Relaxed structures from a DFT study of these cases:
- rutile TiO2 with 2 La for Ti and 2 Cl for O in 8 formula units; lowest arrangement found, stress-free
- anatase TiO2 with 2 La for Ti and 2 Cl for O in 8 formula units; lowest arrangement found, stress-free
- α-PbO2-type TiO2 with 2 La for Ti and 2 Cl for O in 8 formula units; lowest arrangement found, stress-free

They can include metastable forms, forms that only their symmetry keeps from distorting, and reference structures, such as a clean host or a free molecule. Many lattices were held, and may come from another functional. Learned potentials proposed many of the starting structures, and made any amorphous part.

A crystal, started in the rutile structure (LaTi3O7Cl), loosely relaxed in PBEsol with the lattice free:
{"group": "Cm", "cell": {"a": 14.374, "b": 6.443, "c": 7.612, "beta": 117.27}, "sites": [["Cl", "2a", 0.279, 0, 0.5575], ["Cl", "2a", 0.4777, 0.5, 0.6772], ["La", "2a", 0.2737, 0.5, 0.7168], ["La", "2a", 0.4875, 0, 0.5385], ["O", "2a", 0.0054, 0.5, 0.8722], ["O", "2a", 0.0165, 0, 0.3344], ["O", "2a", 0.0271, 0.5, 0.2235], ["O", "2a", 0.2364, 0.5, 0.0293], ["O", "2a", 0.2521, 0.5, 0.3756], ["O", "2a", 0.2576, 0, 0.9191], ["O", "4b", 0.1313, 0.1897, 0.1173], ["O", "4b", 0.1319, 0.2798, 0.6368], ["O", "4b", 0.354, 0.2003, 0.2851], ["O", "4b", 0.412, 0.3013, 0.9624], ["Ti", "2a", 0.0189, 0, 0.092], ["Ti", "2a", 0.1239, 0, 0.598], ["Ti", "2a", 0.1286, 0.5, 0.1178], ["Ti", "2a", 0.2461, 0, 0.1449], ["Ti", "2a", 0.3443, 0.5, 0.271], ["Ti", "2a", 0.4137, 0, 0.9866]]}

A crystal, started in the rutile structure (2 Cl, 2 La, 14 O and 6 Ti atoms), relaxed in PBEsol with the lattice free:
24
Lattice="5.8291 5.8474 0.3432 4.4795 -4.4929 -0.0066 -5.3505 -0.8833 -6.4921" pbc="T T T"
O -1.904 -1.964 -6.213
La 4.544 -0.041 -5.964
Cl 1.589 1.715 -5.871
O 0.616 -1.193 -5.058
O -1.25 0.534 -5.115
Ti 2.048 -2.465 -4.98
Ti 3.178 3.145 -4.291
O 4.271 1.541 -4.174
O 1.626 4.308 -4.15
O 2.974 -1.76 -3.531
La 0.383 0.53 -3.345
O 1 -3.466 -3.235
O 2.101 2.108 -2.937
Ti 5.525 1.042 -2.847
O 3.952 3.888 -2.826
Ti 2.036 -2.457 -2.075
O 1.003 -1.008 -1.659
O 3.392 -3.574 -1.56
Ti 2.986 2.963 -1.57
O 6.007 -0.193 -1.399
O 4.281 1.479 -1.388
Cl 1.552 1.616 -0.032
Ti 4.715 0.182 0.094
O 3.735 3.719 0.116

A crystal, started in the rutile structure (2 Cl, 2 La, 14 O and 6 Ti atoms), relaxed in r2SCAN+rVV10 with the lattice free:
24
Lattice="5.8115 5.812 0.3566 4.4935 -4.4936 -0.0002 -5.359 -0.8659 -6.5306" pbc="T T T"
O -1.933 -1.949 -6.271
La 4.479 -0.032 -5.96
Cl 1.627 1.615 -5.895
O 0.561 -1.26 -5.108
O -1.247 0.544 -5.11
Ti 2.027 -2.482 -4.991
Ti 3.165 3.15 -4.293
O 4.293 1.572 -4.168
O 1.589 4.28 -4.167
O 2.878 -1.637 -3.562
La 0.449 0.438 -3.354
O 1.038 -3.47 -3.251
O 2.111 2.097 -2.949
Ti 5.528 1.02 -2.846
O 3.929 3.912 -2.828
Ti 2.065 -2.443 -2.08
O 3.441 -3.54 -1.606
O 0.971 -1.064 -1.609
Ti 2.977 2.962 -1.57
O 5.993 -0.218 -1.392
O 4.29 1.484 -1.392
Cl 1.573 1.56 -0.055
Ti 4.692 0.182 0.097
O 3.702 3.687 0.125

A crystal, started in the rutile structure (2 Cl, 2 La, 14 O and 6 Ti atoms), relaxed in LDA with the lattice free:
24
Lattice="5.727 5.7408 0.3189 4.4536 -4.4633 -0.0052 -5.2731 -0.8294 -6.3982" pbc="T T T"
O -1.9 -1.959 -6.212
La 4.488 -0.08 -5.871
Cl 1.544 1.676 -5.814
O -1.27 0.514 -5.054
O 0.6 -1.197 -4.995
Ti 2.018 -2.466 -4.876
Ti 3.133 3.099 -4.258
O 4.235 1.521 -4.13
O 1.618 4.278 -4.105
O 2.999 -1.737 -3.476
La 0.361 0.517 -3.299
O 1.042 -3.383 -3.176
O 2.074 2.082 -2.936
Ti 5.476 1.025 -2.814
O 3.915 3.843 -2.801
Ti 2.082 -2.385 -1.998
O 1 -0.98 -1.618
Ti 2.949 2.926 -1.553
O 3.378 -3.563 -1.515
O 5.947 -0.216 -1.394
O 4.225 1.441 -1.38
Cl 1.504 1.581 -0.069
Ti 4.644 0.134 0.06
O 3.65 3.632 0.117

A crystal, started in the columbite structure (LaTi3O7Cl), relaxed in PBEsol with the lattice free:
{"group": "P2_1", "cell": {"a": 7.026, "b": 5.154, "c": 8.563, "beta": 92.51}, "sites": [["Cl", "2a", 0.1708, 0.5929, 0.3044], ["La", "2a", 0.1375, 0.7195, 0.6461], ["O", "2a", 0.0887, 0.4849, 0.9341], ["O", "2a", 0.1584, 0.088, 0.4733], ["O", "2a", 0.2115, 0.9911, 0.8671], ["O", "2a", 0.2831, 0.0892, 0.1634], ["O", "2a", 0.3823, 0.4168, 0.7325], ["O", "2a", 0.4163, 0.6277, 0.0374], ["O", "2a", 0.4589, 0.8112, 0.5479], ["Ti", "2a", 0.1635, 0.8332, 0.0499], ["Ti", "2a", 0.3512, 0.3086, 0.9276], ["Ti", "2a", 0.3873, 0.053, 0.3822]]}

A crystal, started in the columbite structure (LaTi3O7Cl), loosely relaxed in r2SCAN+rVV10 with the lattice free:
{"group": "P2_1", "cell": {"a": 7.051, "b": 5.15, "c": 8.567, "beta": 92.26}, "sites": [["Cl", "2a", 0.1699, 0.5962, 0.3044], ["La", "2a", 0.1361, 0.7131, 0.6472], ["O", "2a", 0.0885, 0.4844, 0.934], ["O", "2a", 0.1609, 0.0928, 0.4755], ["O", "2a", 0.2121, 0.99, 0.8676], ["O", "2a", 0.2818, 0.0916, 0.1628], ["O", "2a", 0.3845, 0.4133, 0.7333], ["O", "2a", 0.4155, 0.627, 0.0372], ["O", "2a", 0.4593, 0.8141, 0.5501], ["Ti", "2a", 0.1628, 0.8334, 0.0503], ["Ti", "2a", 0.3526, 0.3058, 0.9285], ["Ti", "2a", 0.3877, 0.0548, 0.3827]]}

A crystal, started in the columbite structure (LaTi3O7Cl), loosely relaxed in LDA with the lattice free:
{"group": "P2_1", "cell": {"a": 6.986, "b": 5.082, "c": 8.45, "beta": 92.18}, "sites": [["Cl", "2a", 0.1717, 0.5941, 0.3043], ["La", "2a", 0.1379, 0.7125, 0.6454], ["O", "2a", 0.0885, 0.485, 0.9326], ["O", "2a", 0.1583, 0.0911, 0.4748], ["O", "2a", 0.2104, 0.9896, 0.8651], ["O", "2a", 0.2836, 0.0955, 0.1594], ["O", "2a", 0.3862, 0.4155, 0.7334], ["O", "2a", 0.4143, 0.6267, 0.0382], ["O", "2a", 0.4583, 0.815, 0.5483], ["Ti", "2a", 0.1624, 0.8306, 0.0496], ["Ti", "2a", 0.3513, 0.3035, 0.9303], ["Ti", "2a", 0.3873, 0.0573, 0.3806]]}
